Relaxed structures from a DFT study of an O vacancy in amorphous Ga-Zn oxide (Ga:Zn = 5:1)

They can include metastable forms and reference structures, such as a clean host or a free molecule. Learned potentials proposed many of the starting structures, and made any amorphous part.

A periodic cell (Ga60O101Zn12, charge +2), relaxed in HSE06:
173
Lattice="12.78 0 0 0 12.78 0 0 0 12.78" pbc="T T T"
O 12.079 0.057 0.054
Zn 9.308 3.919 0.186
O 12.109 5.353 0.171
O 7.099 5.176 0.333
Ga 0.948 6.163 0.296
Ga 10.021 8.67 0.272
O 1.722 4.484 0.543
Ga 7.239 9.283 0.65
O 10.815 10.353 0.607
O 4.788 2.114 0.738
O 8.146 2.379 0.812
O 10.901 2.686 0.846
Ga 12.756 3.439 0.885
O 0.747 9.497 0.905
O 8.433 7.889 0.975
O 2.262 12.496 0.963
Zn 4.06 0.41 1.437
Ga 7.967 12.406 1.394
Ga 0.552 0.138 1.483
Ga 6.439 2.249 1.51
Ga 8.085 6.179 1.471
O 9.641 5.279 1.557
Ga 4.582 7.54 1.683
Zn 4.291 4.284 1.774
O 11.124 8.184 1.771
O 7.765 10.638 1.85
O 1.381 6.752 1.991
O 0.763 1.925 2.127
O 6.089 8.502 2.09
O 6.562 0.522 2.241
Ga 9.655 2.135 2.224
O 9.444 0.273 2.262
Zn 10.963 6.379 2.307
Ga 1.524 8.599 2.26
O 3.361 8.838 2.275
Ga 11.746 9.955 2.26
O 12.598 4.355 2.611
O 12.369 11.857 2.638
O 4.274 6.116 2.718
O 5.894 3.484 2.762
Ga 1.474 5.186 3.035
O 4.566 11.719 3.029
O 7.248 6.162 3.126
O 2.82 3.935 3.151
O 3.851 1.465 3.381
O 8.697 3.302 3.415
Ga 2.109 2.11 3.455
O 0.376 9.23 3.508
Ga 4.244 9.937 3.475
Ga 8.566 10.385 3.479
O 10.353 10.611 3.48
Ga 10.835 12.499 3.528
O 11.009 1.715 3.585
Ga 7.149 4.449 3.845
Ga 6.757 7.894 3.772
Ga 12.271 2.971 3.873
Ga 6.034 12.729 3.97
O 8.433 8.654 4.1
O 10.816 6.611 4.282
Ga 3.261 12.308 4.341
Ga 4.926 2.682 4.404
O 7.486 11.613 4.439
O 1.68 0.403 4.455
O 5.535 9.259 4.536
Zn 4.597 5.972 4.602
O 2.81 10.463 4.575
O 6.459 1.619 4.787
O 1.077 2.889 4.831
O 1.005 5.565 4.812
O 5.576 4.343 5.041
Ga 9.472 3.605 5.056
Ga 9.862 7.957 5.097
Ga 1.125 9.856 5.059
O 11.265 3.949 5.184
Ga 11.999 5.645 5.26
O 6.13 7.107 5.428
O 10.504 12.457 5.409
O 8.171 4.84 5.463
O 4.642 12.69 5.489
Ga 2.112 4.164 5.794
O 0.24 11.16 5.927
O 3.676 2.72 5.98
O 11.187 8.902 5.954
Ga 0.857 0.089 6.123
O 3.31 5.677 6.104
O 1.196 8.268 6.142
O 9.108 2.181 6.152
Ga 7.597 11.356 6.25
Ga 7.341 1.62 6.438
Ga 5.551 8.857 6.39
Zn 11.009 10.819 6.398
Ga 7.41 6.183 6.471
Ga 10.52 1.048 6.584
O 8.855 7.367 6.577
O 8.961 10.244 6.612
O 12.389 1.391 6.746
Ga 3.964 1.027 6.829
Ga 2.553 7.191 6.855
O 6.074 10.57 6.948
Zn 5.061 4.221 7.011
O 11.945 6.229 7.025
Ga 12.362 8.047 7.046
O 3.904 8.451 7.105
O 7.3 0.012 7.312
O 2.323 0.151 7.261
O 6.233 2.62 7.417
O 1.445 4.101 7.508
Ga 8.441 8.842 7.666
O 6.251 5.671 7.813
Ga 0.09 2.807 7.882
O 6.69 8.279 7.897
O 9.979 0.906 8.329
O 11.743 11.347 8.288
O 4.58 0.374 8.445
O 11.249 3.589 8.368
Ga 5.821 11.717 8.433
Ga 11.186 5.407 8.514
O 2.084 7.379 8.653
O 1.877 10.308 8.69
O 12.166 8.546 8.781
Ga 3.364 9.141 8.789
O 4.447 3.739 8.878
Ga 2.9 12.032 8.883
O 9.646 6.285 9.05
Ga 5.918 7.04 9.033
O 1.34 2.261 9.099
Ga 2.65 3.566 9.118
Ga 0.113 10.222 9.142
Ga 6.224 2.954 9.206
O 4.302 10.744 9.155
Zn 9.675 2.612 9.291
O 7.993 3.7 9.34
O 9.091 9.275 9.289
Ga 10.997 12.611 9.367
Zn 10.501 8.087 9.762
O 4.559 8.038 9.868
O 12.253 5.872 9.981
Ga 1.25 6.441 9.966
O 6.967 11.391 9.97
Ga 8.386 5.323 10.069
O 12.161 0.833 10.33
O 2.237 4.938 10.343
O 6.727 6.194 10.501
Ga 8.611 10.576 10.513
O 2.108 12.6 10.46
Ga 1.188 1.423 10.736
O 6.3 1.97 10.717
O 10.168 11.619 10.721
O 12.768 10.27 11.029
O 9.751 1.964 11.137
O 2.92 2.442 11.101
O 9.632 4.929 11.366
Ga 11.131 5.943 11.545
Zn 7.96 1.535 11.64
Zn 4.623 1.632 11.605
O 10.775 7.73 11.625
Ga 4.518 8.83 11.559
O 2.911 9.72 11.646
Ga 6.139 11.643 11.641
O 1.273 7.318 11.665
Ga 2.814 4.065 11.908
Ga 11.367 1.602 11.951
O 0.237 2.523 12.031
Ga 1.17 9.188 11.973
Ga 11.487 11.295 12.025
Zn 2.828 11.703 12.035
Ga 5.768 5.784 12.101
O 8.539 9.646 12.058
O 4.626 12.486 12.125
O 5.837 9.896 12.286
O 7.594 12.518 12.397
O 4.391 4.677 12.572
O 4.789 7.338 12.636

A periodic cell (Ga60O101Zn12, charge +2), relaxed in r2SCAN:
173
Lattice="12.78 0 0 0 12.78 0 0 0 12.78" pbc="T T T"
O 12.009 0.006 0.098
Zn 9.298 3.822 0.069
O 12.589 5.121 0.068
Ga 1.432 5.998 0.193
O 2.875 4.87 0.29
Ga 10.024 8.598 0.306
O 7.024 5.119 0.379
O 10.784 10.298 0.636
O 4.719 2.387 0.669
Ga 7.23 9.239 0.655
O 8.095 2.384 0.82
O 10.806 2.617 0.872
O 0.722 9.489 0.911
Ga 12.565 3.317 0.962
O 8.421 7.833 0.992
O 2.232 12.527 0.993
Zn 4.036 0.515 1.439
O 9.723 5.264 1.415
Ga 7.835 12.416 1.429
Ga 0.503 0.105 1.502
Ga 6.376 2.354 1.479
Ga 8.11 6.103 1.467
Ga 4.585 7.409 1.645
Zn 4.074 4.174 1.816
O 11.088 8.141 1.841
O 1.393 6.666 1.942
O 7.664 10.629 1.867
O 6.057 8.43 2.062
O 6.412 0.591 2.226
O 0.669 1.909 2.151
Ga 1.495 8.529 2.229
O 3.348 8.738 2.219
O 9.321 0.254 2.313
Ga 9.542 2.118 2.259
Ga 11.71 9.923 2.292
Zn 10.914 6.349 2.387
O 12.479 4.329 2.624
O 4.303 6.018 2.731
O 12.321 11.831 2.677
O 5.819 3.492 2.814
O 4.523 11.684 3.019
Ga 1.314 5.213 3.097
O 7.304 6.135 3.142
O 2.635 3.936 3.188
O 3.789 1.495 3.292
O 8.643 3.335 3.434
Ga 4.231 9.875 3.4
Ga 2.022 2.067 3.491
O 0.337 9.148 3.493
Ga 8.496 10.391 3.489
O 10.293 10.587 3.496
Ga 10.759 12.476 3.545
O 10.918 1.688 3.603
Ga 6.727 7.851 3.763
Ga 12.17 2.942 3.933
Ga 7.077 4.453 3.897
Ga 5.95 12.746 3.999
O 8.38 8.656 4.113
O 10.724 6.564 4.328
Ga 3.184 12.213 4.304
O 1.628 0.362 4.444
Ga 4.866 2.67 4.405
O 7.431 11.646 4.443
O 5.521 9.237 4.499
O 2.765 10.378 4.513
Zn 4.542 5.971 4.626
O 6.376 1.622 4.891
O 0.972 2.835 4.863
O 0.894 5.564 4.851
Ga 1.074 9.816 5.035
Ga 9.386 3.585 5.11
O 5.506 4.335 5.093
Ga 9.808 7.962 5.104
O 11.185 3.918 5.25
Ga 11.9 5.62 5.341
O 6.095 7.082 5.441
O 10.417 12.424 5.429
O 8.098 4.827 5.523
O 4.527 12.69 5.46
Ga 2.055 4.141 5.75
O 3.558 2.68 5.887
O 0.181 11.127 5.897
O 11.147 8.892 5.965
Ga 0.773 0.064 6.119
O 3.229 5.679 6.088
O 1.151 8.263 6.14
O 9.022 2.146 6.173
Ga 7.552 11.38 6.261
Ga 5.537 8.878 6.368
Zn 10.962 10.805 6.413
Ga 7.371 6.192 6.532
Ga 10.407 1.006 6.62
Ga 7.24 1.667 6.579
O 8.833 7.361 6.598
O 8.924 10.27 6.633
O 12.28 1.346 6.742
Ga 3.827 1.023 6.809
Ga 2.541 7.222 6.836
O 5.996 10.61 6.912
Zn 5.103 4.206 7.031
O 11.935 6.231 7.077
Ga 12.328 8.053 7.072
O 3.885 8.489 7.081
O 2.204 0.172 7.289
O 7.234 0.013 7.37
O 1.272 4.073 7.423
O 6.416 2.833 7.627
Ga 8.469 8.845 7.695
Ga 12.722 2.751 7.889
O 6.225 5.702 7.912
O 6.692 8.338 7.873
O 11.714 11.363 8.288
O 4.504 0.359 8.397
O 9.913 0.928 8.391
O 11.139 3.585 8.402
Ga 5.786 11.733 8.438
O 4.23 3.509 8.62
Ga 11.211 5.402 8.576
O 2.093 7.457 8.637
O 1.863 10.338 8.693
O 12.169 8.552 8.812
Ga 3.36 9.152 8.792
Ga 2.463 3.613 8.892
Ga 2.867 12.047 8.91
O 9.709 6.356 9.041
O 1.202 2.294 9.133
Ga 6.002 7.126 9.084
Ga 0.097 10.241 9.149
O 4.288 10.754 9.21
Zn 9.546 2.646 9.348
O 9.142 9.263 9.318
Ga 10.963 12.613 9.391
Ga 6.085 3.194 9.452
O 7.942 3.806 9.648
Ga 1.292 6.482 9.935
O 4.567 8.039 9.876
Zn 10.539 8.065 9.858
O 12.321 5.87 10
O 6.93 11.347 9.994
Ga 8.53 5.452 10.148
O 2.258 4.948 10.19
O 12.153 0.81 10.356
O 7.064 6.591 10.544
Ga 8.585 10.547 10.536
O 2.11 12.619 10.511
O 6.257 1.8 10.651
Ga 1.226 1.477 10.794
O 10.134 11.614 10.751
O 5.131 4.508 10.955
O 12.749 10.253 11.041
O 2.942 2.416 11.11
O 9.701 1.975 11.198
O 9.836 4.929 11.376
Ga 3.393 4.148 11.463
Zn 4.594 1.549 11.567
Zn 7.896 1.478 11.602
O 1.372 7.309 11.644
Ga 4.489 8.764 11.589
Ga 11.37 5.88 11.674
O 10.895 7.66 11.714
O 2.908 9.714 11.683
Ga 6.09 11.602 11.663
Ga 11.341 1.528 11.94
Ga 5.977 5.819 11.895
Ga 1.158 9.163 11.981
Ga 11.45 11.242 12.047
O 0.222 2.456 12.129
O 8.541 9.59 12.073
Zn 2.799 11.689 12.087
O 5.805 9.843 12.31
O 4.613 12.482 12.267
O 7.55 12.482 12.415
O 4.772 7.174 12.581

A periodic cell (Ga60O101Zn12, charge +2), relaxed in HSE06:
173
Lattice="12.78 0 0 0 12.78 0 0 0 12.78" pbc="T T T"
O 12.011 0.005 0.086
Zn 9.299 3.845 0.102
O 12.586 5.118 0.061
Ga 1.422 5.995 0.197
O 2.864 4.872 0.286
Ga 10.027 8.605 0.299
O 7.024 5.146 0.375
O 10.805 10.295 0.62
O 4.723 2.369 0.689
Ga 7.236 9.248 0.656
O 8.086 2.388 0.828
O 10.799 2.621 0.872
O 0.735 9.47 0.903
Ga 12.56 3.308 0.959
O 8.424 7.845 0.986
O 2.227 12.519 0.987
Zn 4.016 0.522 1.436
O 9.7 5.279 1.445
Ga 7.837 12.414 1.438
Ga 0.501 0.106 1.49
Ga 6.374 2.34 1.501
Ga 8.093 6.123 1.468
Ga 4.59 7.415 1.647
Zn 4.067 4.176 1.822
O 11.083 8.159 1.837
O 1.39 6.659 1.946
O 7.671 10.63 1.871
O 0.68 1.901 2.141
O 6.064 8.427 2.063
O 6.422 0.583 2.243
Ga 1.494 8.521 2.227
O 3.348 8.729 2.236
O 9.32 0.259 2.317
Ga 9.539 2.118 2.26
Ga 11.707 9.933 2.288
Zn 10.876 6.385 2.404
O 12.489 4.31 2.615
O 4.312 6.021 2.724
O 12.314 11.837 2.663
O 5.817 3.484 2.825
O 4.518 11.68 3.024
Ga 1.305 5.205 3.096
O 7.296 6.138 3.144
O 2.632 3.939 3.2
O 3.779 1.495 3.302
O 8.632 3.325 3.438
Ga 4.217 9.878 3.409
Ga 2.014 2.069 3.492
O 0.344 9.16 3.484
Ga 8.497 10.391 3.492
O 10.289 10.598 3.485
Ga 10.76 12.481 3.54
O 10.922 1.692 3.592
Ga 6.725 7.857 3.764
Ga 12.163 2.95 3.931
Ga 7.072 4.455 3.893
Ga 5.945 12.737 4.003
O 8.377 8.661 4.122
O 10.718 6.58 4.343
Ga 3.18 12.219 4.297
Ga 4.864 2.662 4.415
O 7.423 11.635 4.448
O 1.63 0.366 4.454
O 5.504 9.229 4.5
O 2.756 10.387 4.511
Zn 4.54 5.962 4.625
O 0.872 5.553 4.842
O 6.364 1.609 4.903
O 0.966 2.841 4.855
Ga 1.071 9.816 5.032
Ga 9.371 3.58 5.108
O 5.504 4.329 5.094
Ga 9.797 7.968 5.124
O 11.166 3.926 5.232
Ga 11.887 5.62 5.34
O 6.093 7.086 5.434
O 10.435 12.432 5.426
O 8.092 4.83 5.516
O 4.521 12.683 5.452
Ga 2.049 4.143 5.742
O 3.561 2.67 5.893
O 0.188 11.127 5.897
O 11.139 8.893 5.973
Ga 0.776 0.06 6.122
O 3.203 5.691 6.067
O 1.145 8.265 6.138
O 9.023 2.14 6.17
Ga 7.546 11.373 6.262
Ga 5.528 8.879 6.366
Zn 10.966 10.81 6.416
Ga 7.364 6.196 6.52
Ga 10.417 1.01 6.615
Ga 7.243 1.656 6.58
O 8.821 7.364 6.607
O 8.916 10.268 6.638
O 12.29 1.348 6.745
Ga 3.822 1.007 6.799
Ga 2.534 7.228 6.836
O 5.997 10.604 6.917
Zn 5.123 4.193 7.037
O 11.931 6.233 7.073
Ga 12.325 8.053 7.068
O 3.88 8.49 7.08
O 2.205 0.164 7.29
O 7.235 0.004 7.367
O 1.287 4.059 7.418
O 6.431 2.823 7.632
Ga 8.454 8.851 7.699
Ga 12.736 2.747 7.893
O 6.223 5.712 7.898
O 6.684 8.338 7.867
O 11.724 11.362 8.294
O 4.504 0.348 8.382
O 9.93 0.927 8.383
O 11.162 3.588 8.404
Ga 5.785 11.728 8.44
O 4.247 3.512 8.632
Ga 11.225 5.401 8.576
O 2.095 7.452 8.636
O 1.867 10.335 8.702
O 12.164 8.558 8.802
Ga 3.364 9.154 8.788
Ga 2.479 3.613 8.884
Ga 2.869 12.044 8.908
O 1.216 2.303 9.136
O 9.722 6.341 9.051
Ga 6.002 7.127 9.077
Ga 0.102 10.236 9.149
O 4.287 10.754 9.202
O 9.127 9.258 9.32
Zn 9.562 2.645 9.35
Ga 10.973 12.615 9.388
Ga 6.1 3.183 9.452
O 7.95 3.808 9.64
Ga 1.301 6.479 9.937
O 4.573 8.045 9.873
Zn 10.535 8.063 9.851
O 12.33 5.873 9.998
O 6.932 11.35 10
O 2.267 4.948 10.176
Ga 8.535 5.447 10.152
O 12.161 0.811 10.351
O 7.059 6.578 10.53
Ga 8.589 10.549 10.535
O 2.117 12.626 10.504
O 6.265 1.811 10.66
O 10.145 11.606 10.738
Ga 1.233 1.482 10.791
O 5.122 4.509 10.978
O 12.761 10.246 11.039
O 2.942 2.421 11.123
O 9.71 1.959 11.191
O 9.832 4.935 11.391
Ga 3.385 4.154 11.462
Zn 7.904 1.479 11.619
Zn 4.603 1.56 11.576
O 1.373 7.301 11.644
Ga 4.498 8.766 11.585
Ga 11.372 5.88 11.664
O 10.885 7.653 11.711
O 2.916 9.708 11.685
Ga 6.098 11.604 11.669
Ga 11.346 1.525 11.931
Ga 5.971 5.826 11.891
Ga 1.169 9.157 11.977
Ga 11.46 11.242 12.035
O 0.22 2.448 12.131
O 8.546 9.602 12.076
Zn 2.81 11.692 12.078
O 5.815 9.843 12.305
O 4.619 12.482 12.256
O 7.549 12.483 12.428
O 4.778 7.186 12.584

A periodic cell (Ga60O101Zn12), relaxed in r2SCAN:
173
Lattice="12.78 0 0 0 12.78 0 0 0 12.78" pbc="T T T"
O 12.114 0.092 -0.001
Zn 9.428 3.887 0.178
O 12.067 5.366 0.235
Ga 9.954 8.689 0.265
O 6.776 5.232 0.409
Ga 0.93 6.153 0.356
O 1.76 4.504 0.525
O 10.783 10.385 0.614
O 4.975 2.216 0.743
Ga 7.177 9.267 0.663
O 8.239 2.41 0.821
O 8.35 7.825 0.849
O 10.957 2.699 0.886
Ga 0.049 3.444 0.939
O 0.655 9.514 0.938
O 2.275 12.594 0.919
Zn 4.95 4.334 1.242
Ga 7.95 6.16 1.446
Ga 8.088 12.347 1.377
Ga 0.569 0.163 1.456
Zn 4.037 0.544 1.54
O 9.54 5.29 1.519
Ga 4.572 7.595 1.486
Ga 6.588 2.198 1.626
O 11.008 8.201 1.787
O 7.846 10.592 1.835
O 1.272 6.793 2.047
O 0.788 1.942 2.144
O 6.088 8.446 2.104
O 9.546 0.267 2.229
O 6.723 0.48 2.24
O 4.324 5.948 2.15
O 3.346 8.874 2.152
Ga 11.727 9.953 2.242
Ga 9.697 2.143 2.253
Zn 10.82 6.408 2.33
Ga 1.52 8.63 2.267
O 12.395 11.878 2.619
O 12.641 4.373 2.672
O 6.031 3.519 2.769
O 4.516 11.975 2.989
O 3.803 1.83 3.246
Ga 1.391 5.37 3.227
O 7.266 6.203 3.169
O 8.737 3.303 3.446
O 0.317 9.229 3.502
Ga 8.564 10.409 3.528
O 10.374 10.618 3.504
Ga 10.873 12.496 3.544
O 11.026 1.72 3.627
Ga 2.047 1.967 3.576
Ga 6.753 7.941 3.814
Ga 12.244 3.015 3.928
O 2.796 4.38 3.864
Ga 7.154 4.509 3.899
Ga 3.917 9.148 3.919
Ga 6.012 12.681 3.924
Zn 4.263 5.771 4.095
O 8.468 8.668 4.095
O 10.729 6.622 4.309
O 1.779 0.288 4.444
Ga 4.896 2.76 4.438
O 7.456 11.574 4.444
Ga 3.336 12.084 4.393
O 3.319 7.474 4.49
O 5.575 9.428 4.578
O 6.407 1.628 4.73
O 2.725 10.346 4.654
O 1.011 2.778 4.883
O 5.508 4.49 4.994
O 0.855 5.684 4.982
Ga 9.435 3.574 5.116
Ga 9.887 8.04 5.134
Ga 0.967 9.865 5.086
O 11.224 3.948 5.254
Ga 11.867 5.675 5.362
O 10.478 12.473 5.408
O 8.18 4.863 5.501
O 6.277 7.27 5.514
O 4.656 12.635 5.549
Ga 2.121 4.192 5.713
O 0.194 11.257 5.916
O 3.741 2.69 6.033
O 11.255 8.937 5.994
Ga 0.892 0.162 6.113
O 1.184 8.367 6.208
Ga 7.35 1.279 6.348
O 9.05 2.204 6.256
Ga 2.743 7.308 6.259
Ga 7.663 11.688 6.328
Ga 5.648 8.915 6.421
O 3.252 5.556 6.482
Ga 7.482 6.258 6.476
Zn 10.999 10.854 6.453
Ga 10.471 1.044 6.602
O 8.908 7.473 6.646
O 8.954 10.405 6.652
O 12.34 1.349 6.813
Ga 4.22 1.028 6.933
Zn 4.882 4.496 6.93
O 11.862 6.259 7.114
Ga 12.418 8.034 7.143
O 3.949 8.515 7.091
O 6.214 10.667 7.078
O 2.318 0.329 7.273
O 1.332 4.024 7.417
O 6.04 1.95 7.484
Ga 8.417 8.979 7.672
O 6.323 5.632 7.781
Ga 0.072 2.727 7.965
O 6.69 8.357 8.008
O 9.887 0.814 8.343
O 11.816 11.384 8.316
O 11.226 3.542 8.428
O 4.453 12.661 8.53
Ga 11.196 5.365 8.586
O 4.445 3.684 8.747
O 1.883 7.56 8.711
O 1.943 10.375 8.67
Ga 5.633 11.224 8.731
Ga 2.601 3.724 8.847
O 12.097 8.606 8.832
Ga 3.231 8.871 8.788
Ga 2.66 12.128 8.844
O 9.638 6.252 9.04
Ga 5.907 6.988 8.978
Ga 6.178 2.862 9.094
O 1.419 2.311 9.155
O 7.947 3.643 9.201
Ga 0.158 10.223 9.173
Zn 9.632 2.559 9.258
O 9.111 9.346 9.301
Ga 11.038 12.635 9.379
O 4.45 10.142 9.637
Zn 10.441 8.065 9.761
O 4.439 7.636 9.857
Ga 8.384 5.253 9.997
O 12.243 5.876 10.043
Ga 1.245 6.502 10.004
O 6.996 11.431 10.021
O 2.184 4.926 10.229
O 12.153 0.988 10.253
O 6.847 6.236 10.434
O 2.001 12.578 10.495
Ga 8.643 10.618 10.553
O 6.308 1.966 10.676
O 10.2 11.666 10.746
Ga 1.239 1.487 10.803
O 9.738 2.03 11.149
O 0.007 10.273 11.053
O 2.883 2.338 11.348
Ga 4.559 9.003 11.276
O 9.601 4.921 11.359
Zn 4.668 1.704 11.647
Ga 11.105 5.957 11.588
O 10.741 7.745 11.631
Zn 7.942 1.6 11.655
O 1.259 7.315 11.739
Ga 6.176 11.713 11.728
Ga 2.768 4.082 11.81
O 2.898 9.741 11.77
Ga 11.377 1.653 11.928
Ga 5.713 5.957 11.89
O 0.222 2.593 12.039
Ga 1.182 9.194 12.026
Ga 11.512 11.296 12.043
O 4.459 4.655 12.086
O 8.537 9.685 12.081
Zn 2.872 11.718 12.056
O 4.644 12.556 12.118
O 5.848 9.964 12.288
O 7.686 12.555 12.388
O 4.863 7.518 12.454

A periodic cell (Ga60O101Zn12), relaxed in HSE06:
173
Lattice="12.78 0 0 0 12.78 0 0 0 12.78" pbc="T T T"
Zn 9.438 3.902 0.199
O 12.069 5.351 0.214
Ga 9.957 8.692 0.261
O 6.769 5.255 0.405
Ga 0.92 6.144 0.358
O 1.752 4.5 0.508
O 10.805 10.375 0.597
O 4.985 2.206 0.749
Ga 7.183 9.277 0.665
O 8.237 2.415 0.82
O 10.955 2.697 0.882
Ga 0.05 3.434 0.932
O 8.351 7.838 0.852
O 0.664 9.5 0.934
O 2.274 12.596 0.917
Zn 4.962 4.343 1.242
Ga 0.568 0.162 1.445
Ga 7.936 6.178 1.444
Ga 8.086 12.353 1.379
O 9.526 5.314 1.525
Ga 4.58 7.6 1.484
Zn 4.02 0.566 1.555
Ga 6.593 2.197 1.633
O 11.006 8.215 1.786
O 7.846 10.6 1.837
O 1.265 6.785 2.046
O 0.79 1.93 2.143
O 4.331 5.958 2.147
O 6.092 8.45 2.106
O 9.546 0.27 2.225
Ga 9.696 2.139 2.247
O 3.343 8.859 2.162
Ga 11.73 9.96 2.237
O 6.738 0.488 2.254
Ga 1.517 8.62 2.263
Zn 10.776 6.443 2.357
O 12.393 11.881 2.609
O 12.644 4.356 2.66
O 6.036 3.521 2.764
O 4.517 12.005 3.001
Ga 1.368 5.364 3.226
O 7.262 6.21 3.169
O 3.785 1.858 3.252
O 8.733 3.3 3.436
O 0.329 9.242 3.497
Ga 8.566 10.413 3.524
O 10.37 10.628 3.487
Ga 10.874 12.499 3.534
O 11.025 1.72 3.616
Ga 2.03 1.955 3.584
Ga 6.755 7.949 3.815
Ga 12.233 3.018 3.924
O 2.778 4.403 3.875
Ga 7.143 4.515 3.893
Ga 3.913 9.143 3.923
Ga 6.019 12.686 3.929
Zn 4.248 5.769 4.084
O 8.467 8.678 4.103
O 10.711 6.631 4.327
O 7.453 11.566 4.444
Ga 3.344 12.086 4.407
O 1.788 0.288 4.466
Ga 4.888 2.755 4.453
O 3.323 7.479 4.501
O 5.567 9.42 4.581
O 6.4 1.628 4.736
O 2.732 10.349 4.652
O 1.002 2.791 4.872
O 5.498 4.489 4.984
O 0.822 5.676 4.974
Ga 9.416 3.565 5.106
Ga 0.978 9.863 5.084
O 11.201 3.952 5.234
Ga 9.87 8.044 5.154
Ga 11.842 5.671 5.367
O 10.5 12.471 5.402
O 8.167 4.857 5.493
O 6.284 7.28 5.512
O 4.661 12.634 5.558
Ga 2.096 4.214 5.707
O 0.212 11.248 5.925
O 3.755 2.68 6.044
O 11.247 8.934 5.996
Ga 0.898 0.151 6.13
O 9.053 2.192 6.242
O 1.182 8.363 6.209
Ga 7.35 1.275 6.349
Ga 2.749 7.318 6.262
Ga 7.66 11.674 6.327
Ga 5.645 8.913 6.421
O 3.228 5.564 6.49
Ga 7.471 6.252 6.47
Zn 11.006 10.854 6.456
Ga 10.477 1.041 6.593
O 8.894 7.467 6.655
O 8.949 10.398 6.662
O 12.347 1.349 6.809
Ga 4.23 1.025 6.939
Zn 4.862 4.501 6.924
O 11.854 6.26 7.112
Ga 12.412 8.034 7.135
O 3.949 8.517 7.097
O 6.218 10.656 7.088
O 2.322 0.33 7.285
O 1.338 4.008 7.413
O 6.048 1.933 7.496
Ga 8.408 8.975 7.679
O 6.311 5.638 7.771
Ga 0.075 2.724 7.961
O 6.686 8.35 8.004
O 9.903 0.815 8.333
O 11.826 11.383 8.32
O 11.239 3.546 8.427
O 4.455 12.649 8.527
Ga 11.206 5.365 8.589
O 4.444 3.674 8.741
O 1.888 7.577 8.741
O 1.952 10.381 8.679
Ga 5.636 11.22 8.735
Ga 2.602 3.72 8.846
O 12.096 8.613 8.818
Ga 3.239 8.875 8.796
Ga 2.666 12.129 8.847
Ga 5.913 6.986 8.977
Ga 6.182 2.862 9.092
O 9.649 6.239 9.052
O 1.411 2.321 9.159
O 7.949 3.646 9.196
Ga 0.168 10.219 9.17
Zn 9.64 2.557 9.255
O 9.1 9.331 9.306
Ga 11.043 12.634 9.375
O 4.459 10.135 9.638
Zn 10.447 8.063 9.759
O 4.455 7.641 9.861
Ga 8.389 5.246 10.001
O 12.249 5.882 10.042
Ga 1.253 6.503 10.015
O 7.001 11.422 10.022
O 2.19 4.927 10.223
O 12.159 0.974 10.256
O 6.844 6.22 10.427
O 2.01 12.586 10.493
Ga 8.647 10.61 10.55
O 6.314 1.985 10.678
O 10.209 11.651 10.732
Ga 1.245 1.489 10.8
O 0.018 10.265 11.048
O 9.746 2.01 11.138
O 2.889 2.347 11.335
Ga 4.563 9.005 11.278
O 9.602 4.913 11.361
Ga 11.103 5.952 11.58
O 10.728 7.733 11.631
Zn 7.947 1.6 11.659
Zn 4.674 1.702 11.651
O 1.256 7.31 11.748
Ga 6.184 11.707 11.726
Ga 2.772 4.084 11.803
O 2.902 9.739 11.768
Ga 11.38 1.643 11.923
Ga 5.707 5.963 11.883
O 0.225 2.57 12.047
Ga 1.191 9.188 12.025
Ga 11.521 11.291 12.028
O 4.455 4.666 12.091
O 8.543 9.695 12.086
Zn 2.882 11.723 12.055
O 4.654 12.551 12.092
O 5.86 9.961 12.283
O 7.68 12.557 12.396
O 4.867 7.524 12.455
O 12.109 0.084 12.775
